Relaxed structures: In0.25Al0.125Ga0.625As/Al0.375Ga0.625As0.9375Sb0.0625 on GaAs(001)

Each layer is strained to the substrate's lattice, and an alloy is one quasirandom cell.

A superlattice of the two layers (Al13As47Ga28In7Sb), relaxed in r2SCAN:
96
Lattice="7.9917 0 0 0 7.9917 0 0 0 34.7618" pbc="T T T"
Ga 0.021 4.021 0.687
Al 3.969 4.019 0.721
In 0.035 7.975 0.74
In 3.962 7.974 0.745
As 6.009 4.089 2.082
As 1.975 3.993 2.185
As 5.998 7.891 2.311
As 1.995 0.005 2.422
Al 1.97 2.056 3.72
In 6.022 2.058 3.702
Ga 1.98 5.935 3.713
Ga 6.023 5.927 3.7
As 4.005 5.881 5.082
As 3.903 2.109 5.165
As 0.001 5.971 5.18
As 0.091 2.004 5.267
Ga 0.012 4.007 6.64
Ga 3.986 4.015 6.631
In 3.988 7.971 6.625
Ga 0.014 7.969 6.65
As 2.001 4.013 8.048
As 5.994 3.999 8.031
As 6.083 -0.001 8.158
As 1.913 7.983 8.176
Ga 6.011 2.047 9.511
Ga 1.984 2.05 9.51
Ga 1.984 5.949 9.51
Ga 6.012 5.948 9.51
As 0.003 2.107 10.946
As 3.996 2.093 10.911
As 0.013 5.887 10.924
As 3.987 5.901 10.889
Al 3.978 4.013 12.424
In 0.025 7.979 12.441
In 3.974 7.979 12.43
Ga 0.016 4.013 12.461
As 5.983 4.083 13.831
As 2.007 3.99 13.915
As 5.992 7.894 14.015
As 2.004 0.007 14.101
Al 1.999 2.038 15.428
In 5.994 2.042 15.433
Ga 5.99 5.942 15.423
Ga 2.001 5.953 15.416
As 0.004 5.968 16.848
As 0.104 2.013 16.946
As 3.895 2.013 16.945
As 3.991 5.976 16.853
Al 0.026 4.014 18.314
Ga 3.969 4.017 18.318
Al 0.016 7.967 18.289
Al 3.978 7.973 18.297
As 5.993 4.002 19.675
As 1.996 7.967 19.736
As 5.994 7.985 19.692
As 1.996 4.019 19.761
Ga 2 1.995 21.142
Ga 5.991 2.02 21.094
Ga 5.99 5.972 21.109
Ga 2.001 5.997 21.183
As 4.018 2.013 22.538
As 7.969 2.018 22.533
As 4.024 5.979 22.559
As 7.963 5.977 22.554
Ga 4.087 0.007 23.925
Al 7.885 0.009 23.909
Ga 4.003 3.989 23.999
Ga 7.984 3.991 23.997
As 1.997 4 25.428
As 5.994 3.997 25.43
Sb 1.994 7.988 25.421
As 5.996 7.99 25.43
Ga 5.991 2.001 26.848
Ga 1.999 2.081 26.928
Al 5.991 5.992 26.855
Al 1.999 5.898 26.95
As 4.016 2.004 28.307
As 7.968 2.005 28.309
As 4.02 5.987 28.316
As 7.965 5.989 28.316
Al 4 0.003 29.733
Al 7.987 0.005 29.734
Ga 4.025 3.989 29.722
Al 7.966 3.992 29.717
As 1.999 0.013 31.148
As 1.998 3.984 31.084
As 5.997 3.993 31.148
As 5.992 0.007 31.171
Ga 2.002 5.963 32.512
Ga 2.001 2.03 32.557
Ga 5.989 2.021 32.583
Ga 5.989 5.975 32.569
As 0.027 5.917 33.931
As 3.968 5.905 33.947
As 0.008 2.08 33.975
As 3.986 2.09 33.99
